Relaxed structures from a DFT study of Sb on Ge's site at the 30° Shockley partial in Ge (Fd-3m)

They can include metastable forms and reference structures, such as a clean host or a free molecule. Learned potentials proposed many of the starting structures, and made any amorphous part.

The defect in the dipole's cell (Ge575Sb, charge +1), relaxed in r2SCAN:
576
Lattice="21.4749 -19.7064 0.976 20.3655 19.7064 -0.8394 0 0 16.0607" pbc="T T T"
Ge 12.515 9.422 -0.337
Ge 28.764 10.268 -0.291
Ge 17.223 6.145 -0.163
Ge 26.487 6.965 -0.195
Ge 26.469 9.416 -0.199
Ge 14.854 10.233 -0.215
Ge 14.883 12.702 -0.191
Ge 21.93 2.858 -0.056
Ge 17.276 3.687 -0.095
Ge 24.229 3.687 -0.09
Ge 24.182 6.14 -0.137
Ge 19.544 6.959 -0.135
Ge 19.525 9.417 -0.149
Ge 21.844 10.234 -0.146
Ge 21.853 12.692 -0.115
Ge 17.222 13.514 -0.124
Ge 24.168 13.514 -0.143
Ge 24.206 15.971 -0.076
Ge 17.285 15.975 -0.046
Ge 19.624 16.806 -0.022
Ge 19.741 -0.418 0.086
Ge 15.198 0.406 0.072
Ge 22.039 0.403 0.061
Ge 12.934 -0.428 0.153
Ge 12.97 -2.898 0.285
Ge 26.887 -2.87 0.267
Ge 29.328 -6.951 0.425
Ge 10.748 -6.298 0.458
Ge 31.664 -6.096 0.527
Ge 10.741 -3.892 0.458
Ge 31.669 -3.599 0.463
Ge 8.408 -7.011 0.581
Ge 6.141 -2.894 0.701
Ge 34.044 -2.85 0.878
Ge 6.204 -0.409 0.878
Ge 3.948 0.428 0.976
Ge 41.299 -0.428 1.11
Ge 39.015 0.415 1.17
Ge 4.235 2.886 1.203
Ge 34.283 -0.405 1.345
Ge 6.604 3.688 1.282
Ge 6.649 6.155 1.369
Ge 34.615 3.774 1.481
Ge 34.592 6.214 1.527
Ge 32.339 2.914 1.58
Ge 8.998 6.94 1.58
Ge 29.937 7.04 1.638
Ge 11.347 10.267 1.641
Ge 13.711 6.137 1.747
Ge 29.938 9.477 1.685
Ge 9.6 -0.652 1.793
Ge 11.434 2.811 1.753
Ge 13.753 3.671 1.832
Ge 27.676 3.706 1.831
Ge 27.654 6.162 1.808
Ge 16.04 6.958 1.828
Ge 16.029 9.422 1.807
Ge 25.31 10.23 1.818
Ge 25.313 12.68 1.844
Ge 18.453 2.862 1.938
Ge 25.389 2.86 1.919
Ge 20.765 3.681 1.942
Ge 20.709 6.136 1.883
Ge 23.021 6.956 1.871
Ge 23 9.411 1.859
Ge 18.358 10.236 1.855
Ge 18.376 12.697 1.887
Ge 20.702 13.517 1.903
Ge 30.084 -0.41 2.007
Ge 25.543 0.404 2.013
Ge 20.755 15.975 1.978
Ge 23.077 16.806 1.957
Ge 16.284 -0.419 2.134
Ge 23.243 -0.422 2.059
Ge 11.748 0.384 2.133
Ge 18.584 0.408 2.091
Ge 18.772 -16.819 2.191
Ge 21.094 -15.986 2.172
Ge 21.142 -13.528 2.247
Ge 21.065 -3.692 2.209
Ge 16.421 -2.874 2.225
Ge 23.377 -2.876 2.213
Ge 16.536 -12.684 2.304
Ge 23.468 -12.709 2.263
Ge 16.529 -10.233 2.33
Ge 23.481 -10.248 2.296
Ge 18.841 -9.418 2.291
Ge 25.811 -9.435 2.344
Ge 18.813 -6.963 2.279
Ge 25.797 -6.972 2.323
Ge 14.175 -6.161 2.345
Ge 21.126 -6.148 2.268
Ge 14.128 -3.707 2.291
Ge 28.08 -3.688 2.319
Ge 28.126 -6.153 2.404
Ge 9.582 -3.008 2.432
Ge 30.404 -2.835 2.398
Ge 32.248 0.599 2.353
Ge 30.493 -10.28 2.51
Ge 11.899 -9.452 2.452
Ge 11.883 -7.013 2.478
Ge 32.845 -6.953 2.571
Ge 7.253 -6.213 2.611
Ge 7.277 -3.775 2.655
Ge 35.195 -6.171 2.783
Ge 7.578 0.376 2.801
Ge 35.244 -3.705 2.869
Ge 37.613 -2.901 2.947
Ge 2.833 -0.427 2.977
Ge 0.549 0.415 3.039
Ge 37.905 -0.443 3.173
Ge 35.647 0.388 3.273
Ge 7.802 2.824 3.271
Ge 35.712 2.873 3.447
Ge 10.176 6.081 3.624
Ge 33.473 7.043 3.566
Ge 10.172 3.584 3.686
Sb 31.095 3.893 3.682
Ge 31.096 6.478 3.693
Ge 12.511 6.938 3.726
Ge 12.515 9.422 3.679
Ge 28.784 10.245 3.733
Ge 26.493 6.975 3.822
Ge 26.474 9.426 3.816
Ge 14.853 10.239 3.803
Ge 14.875 12.71 3.832
Ge 28.708 2.82 3.874
Ge 14.947 2.855 3.884
Ge 17.269 3.679 3.924
Ge 24.242 3.684 3.932
Ge 17.216 6.139 3.854
Ge 24.19 6.14 3.877
Ge 19.538 6.956 3.882
Ge 19.524 9.415 3.865
Ge 21.844 10.235 3.869
Ge 21.86 12.694 3.898
Ge 17.215 13.516 3.899
Ge 24.178 13.515 3.87
Ge 24.227 15.974 3.934
Ge 28.892 0.362 3.999
Ge 21.941 2.86 3.96
Ge 17.271 15.977 3.982
Ge 19.608 16.806 4.001
Ge 19.791 -0.414 4.088
Ge 26.615 -0.435 4.079
Ge 15.073 0.403 4.122
Ge 22.089 0.406 4.065
Ge 22.224 -16.819 4.171
Ge 17.646 -15.981 4.226
Ge 24.563 -15.988 4.195
Ge 17.594 -3.691 4.232
Ge 24.55 -3.705 4.246
Ge 19.896 -2.869 4.205
Ge 12.765 -0.454 4.232
Ge 17.676 -13.524 4.293
Ge 24.621 -13.527 4.275
Ge 19.991 -12.702 4.265
Ge 26.961 -12.716 4.341
Ge 19.994 -10.244 4.296
Ge 15.382 -9.407 4.349
Ge 22.314 -9.429 4.3
Ge 15.35 -6.96 4.341
Ge 22.29 -6.971 4.285
Ge 24.612 -6.162 4.314
Ge 17.656 -6.144 4.288
Ge 12.971 -2.901 4.308
Ge 26.866 -2.881 4.287
Ge 13.081 -10.235 4.431
Ge 26.986 -10.246 4.366
Ge 29.334 -6.952 4.439
Ge 29.326 -9.435 4.489
Ge 10.7 -6.169 4.484
Ge 31.674 -6.102 4.538
Ge 10.683 -3.706 4.491
Ge 31.688 -3.608 4.475
Ge 8.406 -7.014 4.601
Ge 6.185 -2.924 4.707
Ge 6.401 -0.458 4.823
Ge 34.081 -2.871 4.877
Ge 4.1 0.407 4.94
Ge 32.316 0.596 4.926
Ge 41.232 -0.428 5.172
Ge 38.947 0.413 5.247
Ge 4.258 2.876 5.206
Ge 34.466 -0.441 5.256
Ge 6.618 3.679 5.277
Ge 6.658 6.149 5.373
Ge 34.627 3.782 5.483
Ge 34.598 6.22 5.559
Ge 9.003 6.938 5.59
Ge 32.37 2.912 5.722
Ge 29.938 9.482 5.747
Ge 11.346 10.269 5.657
Ge 11.403 2.794 5.783
Ge 13.7 6.124 5.767
Ge 27.647 6.166 5.826
Ge 16.032 6.95 5.845
Ge 29.933 7.047 5.775
Ge 16.027 9.415 5.821
Ge 25.309 10.227 5.836
Ge 30.259 -0.384 5.935
Ge 13.736 3.653 5.852
Ge 27.668 3.712 5.906
Ge 20.711 6.137 5.896
Ge 23.023 6.956 5.884
Ge 22.999 9.409 5.872
Ge 18.358 10.23 5.87
Ge 18.381 12.692 5.899
Ge 25.307 12.676 5.866
Ge 20.707 13.515 5.914
Ge 18.458 2.863 5.95
Ge 25.384 2.861 5.959
Ge 20.768 3.682 5.956
Ge 20.763 15.974 5.986
Ge 23.088 16.807 5.963
Ge 16.322 -0.42 6.099
Ge 23.216 -0.423 6.11
Ge 18.612 0.409 6.073
Ge 25.506 0.405 6.086
Ge 18.762 -16.82 6.218
Ge 21.086 -15.985 6.195
Ge 21.061 -3.693 6.227
Ge 16.426 -2.875 6.232
Ge 23.372 -2.877 6.233
Ge 21.137 -13.526 6.266
Ge 16.541 -12.681 6.315
Ge 23.463 -12.703 6.282
Ge 16.53 -10.23 6.348
Ge 23.482 -10.242 6.312
Ge 18.842 -9.417 6.31
Ge 18.811 -6.963 6.299
Ge 25.804 -6.963 6.338
Ge 21.124 -6.149 6.287
Ge 14.135 -3.71 6.313
Ge 28.097 -3.669 6.331
Ge 11.574 0.358 6.256
Ge 11.9 -9.455 6.447
Ge 25.813 -9.428 6.361
Ge 11.888 -7.018 6.443
Ge 14.181 -6.163 6.355
Ge 28.137 -6.14 6.415
Ge 30.435 -2.819 6.401
Ge 30.494 -10.282 6.525
Ge 32.839 -6.951 6.593
Ge 7.246 -6.219 6.633
Ge 9.549 -2.997 6.582
Ge 7.254 -3.783 6.703
Ge 35.184 -6.164 6.81
Ge 35.229 -3.695 6.908
Ge 2.902 -0.425 6.934
Ge 7.392 0.414 6.926
Ge 37.589 -2.89 6.975
Ge 0.617 0.416 7.008
Ge 37.749 -0.421 7.24
Ge 9.529 -0.645 7.257
Ge 7.766 2.847 7.305
Ge 35.448 0.445 7.36
Ge 35.679 2.912 7.484
Ge 10.167 6.085 7.644
Ge 33.44 7.021 7.588
Ge 10.154 3.591 7.707
Ge 31.14 3.709 7.728
Ge 31.148 6.173 7.706
Ge 12.505 6.938 7.742
Ge 12.515 9.422 7.694
Ge 26.487 6.966 7.846
Ge 26.469 9.417 7.833
Ge 14.854 10.233 7.816
Ge 28.764 10.268 7.759
Ge 14.883 12.703 7.841
Ge 14.962 2.854 7.896
Ge 28.859 2.881 7.885
Ge 17.276 3.687 7.937
Ge 17.223 6.145 7.868
Ge 24.181 6.14 7.895
Ge 19.544 6.959 7.897
Ge 19.525 9.417 7.882
Ge 21.844 10.234 7.886
Ge 21.853 12.692 7.916
Ge 17.222 13.515 7.907
Ge 24.168 13.514 7.888
Ge 29.065 0.435 7.956
Ge 21.93 2.857 7.98
Ge 24.229 3.686 7.958
Ge 17.284 15.976 7.986
Ge 24.206 15.971 7.955
Ge 19.623 16.807 8.009
Ge 19.741 -0.418 8.117
Ge 26.757 -0.419 8.062
Ge 15.198 0.406 8.103
Ge 22.039 0.402 8.095
Ge 22.24 -16.818 8.179
Ge 17.634 -15.981 8.25
Ge 24.577 -15.989 8.199
Ge 19.887 -2.872 8.223
Ge 12.934 -0.428 8.183
Ge 17.668 -13.522 8.313
Ge 24.628 -13.528 8.282
Ge 19.986 -12.702 8.283
Ge 19.997 -10.243 8.313
Ge 22.317 -9.425 8.316
Ge 22.298 -6.966 8.3
Ge 24.621 -6.152 8.328
Ge 17.641 -6.147 8.305
Ge 17.584 -3.692 8.25
Ge 24.563 -3.692 8.259
Ge 12.97 -2.898 8.317
Ge 26.886 -2.87 8.299
Ge 26.968 -12.723 8.351
Ge 26.988 -10.252 8.379
Ge 15.366 -9.424 8.367
Ge 15.335 -6.974 8.36
Ge 13.054 -10.238 8.45
Ge 29.325 -9.435 8.503
Ge 29.328 -6.951 8.457
Ge 10.747 -6.298 8.491
Ge 10.741 -3.892 8.489
Ge 31.669 -3.599 8.499
Ge 8.408 -7.01 8.617
Ge 31.664 -6.095 8.558
Ge 6.142 -2.894 8.732
Ge 34.041 -2.837 8.91
Ge 6.204 -0.409 8.908
Ge 3.948 0.428 9.007
Ge 41.299 -0.428 9.141
Ge 39.015 0.416 9.203
Ge 4.236 2.886 9.233
Ge 6.604 3.688 9.312
Ge 34.266 -0.389 9.38
Ge 6.649 6.155 9.399
Ge 34.569 3.771 9.526
Ge 34.592 6.209 9.573
Ge 8.998 6.94 9.61
Ge 29.952 7.017 9.706
Ge 29.944 9.457 9.726
Ge 11.347 10.268 9.671
Ge 9.599 -0.652 9.823
Ge 11.434 2.811 9.783
Ge 32.267 2.997 9.762
Ge 13.711 6.137 9.777
Ge 27.664 6.156 9.837
Ge 16.03 9.422 9.838
Ge 13.753 3.671 9.862
Ge 27.702 3.702 9.898
Ge 20.709 6.136 9.914
Ge 16.04 6.958 9.859
Ge 23.022 6.956 9.904
Ge 23 9.41 9.89
Ge 18.358 10.236 9.886
Ge 25.311 10.229 9.851
Ge 18.376 12.698 9.917
Ge 25.313 12.679 9.876
Ge 20.702 13.517 9.933
Ge 25.547 0.407 10.05
Ge 18.452 2.862 9.969
Ge 25.41 2.863 9.958
Ge 20.763 3.68 9.975
Ge 20.755 15.975 10.008
Ge 23.077 16.806 9.987
Ge 23.248 -0.42 10.091
Ge 30.091 -0.398 10.052
Ge 18.583 0.408 10.122
Ge 18.777 -16.818 10.227
Ge 21.097 -15.986 10.203
Ge 21.066 -3.691 10.24
Ge 23.379 -2.874 10.244
Ge 16.284 -0.419 10.165
Ge 11.748 0.384 10.163
Ge 21.143 -13.527 10.278
Ge 16.532 -12.684 10.337
Ge 23.469 -12.708 10.294
Ge 23.482 -10.246 10.326
Ge 18.84 -9.417 10.323
Ge 18.814 -6.964 10.31
Ge 21.127 -6.147 10.299
Ge 14.128 -3.709 10.322
Ge 16.421 -2.875 10.256
Ge 16.529 -10.234 10.363
Ge 25.812 -9.434 10.374
Ge 25.798 -6.97 10.354
Ge 14.174 -6.163 10.377
Ge 28.127 -6.149 10.435
Ge 28.083 -3.684 10.351
Ge 30.404 -2.826 10.43
Ge 32.241 0.637 10.386
Ge 30.493 -10.28 10.541
Ge 11.897 -9.455 10.488
Ge 11.883 -7.016 10.51
Ge 9.582 -3.008 10.464
Ge 32.844 -6.952 10.602
Ge 7.253 -6.212 10.644
Ge 7.276 -3.774 10.687
Ge 35.193 -6.167 10.813
Ge 7.578 0.376 10.832
Ge 35.241 -3.699 10.899
Ge 37.61 -2.898 10.977
Ge 2.834 -0.427 11.008
Ge 0.55 0.416 11.069
Ge 37.898 -0.439 11.203
Ge 35.643 0.399 11.302
Ge 7.802 2.824 11.302
Ge 35.706 2.884 11.477
Ge 33.432 7.016 11.596
Ge 10.172 3.584 11.716
Ge 31.094 3.89 11.719
Ge 10.176 6.081 11.655
Ge 31.095 6.296 11.721
Ge 12.516 9.423 11.71
Ge 12.511 6.938 11.756
Ge 26.477 9.42 11.846
Ge 14.852 10.239 11.832
Ge 28.786 10.24 11.764
Ge 14.946 2.854 11.914
Ge 28.868 2.887 11.897
Ge 17.216 6.139 11.884
Ge 24.196 6.139 11.907
Ge 19.538 6.956 11.912
Ge 26.501 6.97 11.853
Ge 19.524 9.415 11.896
Ge 21.843 10.235 11.9
Ge 14.875 12.711 11.86
Ge 21.859 12.694 11.928
Ge 17.215 13.516 11.929
Ge 24.177 13.515 11.9
Ge 28.901 0.417 12.028
Ge 21.945 2.86 11.99
Ge 17.267 3.679 11.954
Ge 24.247 3.683 11.962
Ge 17.27 15.978 12.01
Ge 24.226 15.974 11.964
Ge 19.608 16.806 12.031
Ge 19.791 -0.415 12.119
Ge 26.637 -0.418 12.109
Ge 22.09 0.406 12.095
Ge 22.228 -16.819 12.201
Ge 24.566 -15.987 12.225
Ge 19.896 -2.87 12.235
Ge 15.072 0.402 12.152
Ge 17.643 -15.979 12.255
Ge 17.678 -13.522 12.323
Ge 24.622 -13.526 12.305
Ge 19.992 -12.701 12.295
Ge 19.996 -10.242 12.326
Ge 22.316 -9.426 12.33
Ge 22.293 -6.968 12.316
Ge 24.614 -6.156 12.344
Ge 17.652 -6.148 12.318
Ge 17.593 -3.695 12.263
Ge 24.558 -3.698 12.276
Ge 12.971 -2.902 12.339
Ge 26.873 -2.866 12.316
Ge 12.765 -0.454 12.262
Ge 26.962 -12.715 12.372
Ge 26.987 -10.245 12.397
Ge 15.37 -9.419 12.38
Ge 15.347 -6.969 12.372
Ge 13.071 -10.26 12.462
Ge 29.326 -9.434 12.519
Ge 29.334 -6.95 12.47
Ge 10.7 -6.17 12.514
Ge 10.683 -3.707 12.521
Ge 31.688 -3.604 12.505
Ge 8.407 -7.018 12.631
Ge 31.673 -6.098 12.568
Ge 6.184 -2.922 12.738
Ge 34.078 -2.86 12.906
Ge 6.401 -0.456 12.854
Ge 4.1 0.408 12.971
Ge 32.313 0.631 12.952
Ge 41.232 -0.428 13.202
Ge 4.258 2.877 13.237
Ge 34.452 -0.426 13.282
Ge 38.947 0.413 13.274
Ge 6.618 3.679 13.308
Ge 6.658 6.149 13.403
Ge 34.592 3.78 13.503
Ge 32.299 2.987 13.609
Ge 34.599 6.215 13.573
Ge 9.003 6.938 13.62
Ge 11.346 10.269 13.687
Ge 11.402 2.793 13.813
Ge 13.7 6.124 13.797
Ge 29.948 7.023 13.765
Ge 29.944 9.46 13.767
Ge 13.735 3.653 13.883
Ge 27.696 3.705 13.896
Ge 20.712 6.137 13.925
Ge 27.658 6.158 13.857
Ge 16.032 6.95 13.875
Ge 23.024 6.956 13.912
Ge 16.027 9.416 13.851
Ge 22.999 9.409 13.902
Ge 18.358 10.231 13.9
Ge 25.309 10.226 13.864
Ge 18.381 12.692 13.929
Ge 25.307 12.675 13.896
Ge 20.707 13.515 13.945
Ge 30.267 -0.373 13.951
Ge 18.457 2.862 13.979
Ge 25.406 2.864 13.979
Ge 20.767 3.682 13.983
Ge 20.763 15.974 14.015
Ge 23.088 16.808 13.993
Ge 16.322 -0.421 14.129
Ge 23.22 -0.421 14.139
Ge 18.611 0.409 14.103
Ge 25.51 0.409 14.112
Ge 18.766 -16.819 14.242
Ge 21.089 -15.984 14.223
Ge 21.138 -13.525 14.296
Ge 16.539 -12.68 14.343
Ge 23.464 -12.702 14.312
Ge 23.483 -10.241 14.342
Ge 18.841 -9.416 14.339
Ge 18.812 -6.963 14.329
Ge 21.124 -6.147 14.317
Ge 14.135 -3.712 14.343
Ge 21.063 -3.692 14.257
Ge 16.426 -2.876 14.261
Ge 23.374 -2.875 14.262
Ge 11.574 0.358 14.286
Ge 16.53 -10.231 14.376
Ge 25.814 -9.427 14.391
Ge 25.806 -6.961 14.367
Ge 14.18 -6.165 14.384
Ge 28.138 -6.136 14.445
Ge 28.101 -3.665 14.359
Ge 30.436 -2.808 14.428
Ge 11.897 -9.459 14.472
Ge 11.887 -7.023 14.472
Ge 30.494 -10.282 14.555
Ge 32.839 -6.951 14.621
Ge 9.548 -2.997 14.612
Ge 7.245 -6.218 14.66
Ge 7.253 -3.782 14.733
Ge 35.184 -6.164 14.838
Ge 35.229 -3.694 14.931
Ge 37.59 -2.89 15.004
Ge 2.902 -0.425 14.965
Ge 0.617 0.416 15.038
Ge 7.392 0.414 14.957
Ge 9.529 -0.645 15.287
Ge 37.75 -0.422 15.268
Ge 7.765 2.847 15.336
Ge 35.449 0.445 15.381
Ge 35.681 2.91 15.485
Ge 33.439 7.021 15.601
Ge 10.154 3.591 15.738
Ge 31.14 3.709 15.676
Ge 10.167 6.085 15.674
Ge 31.148 6.172 15.719
Ge 12.505 6.938 15.773
Ge 14.962 2.854 15.926
Ge 28.861 2.882 15.897
Ge 29.067 0.436 15.972
Ge 26.758 -0.418 16.089
Ge 22.24 -16.818 16.209
Ge 24.577 -15.989 16.23
Ge 17.635 -15.981 16.269
Ge 17.668 -13.523 16.338
Ge 24.628 -13.528 16.313
Ge 19.987 -12.702 16.312
Ge 19.997 -10.243 16.341
Ge 22.317 -9.425 16.346
Ge 22.298 -6.966 16.33
Ge 17.641 -6.147 16.335
Ge 17.584 -3.692 16.28
Ge 24.564 -3.692 16.288
Ge 19.887 -2.872 16.252
Ge 26.968 -12.723 16.381
Ge 26.988 -10.251 16.409
Ge 15.366 -9.424 16.394
Ge 15.335 -6.974 16.389
Ge 24.621 -6.151 16.358
Ge 13.054 -10.239 16.475
Ge 29.325 -9.435 16.533
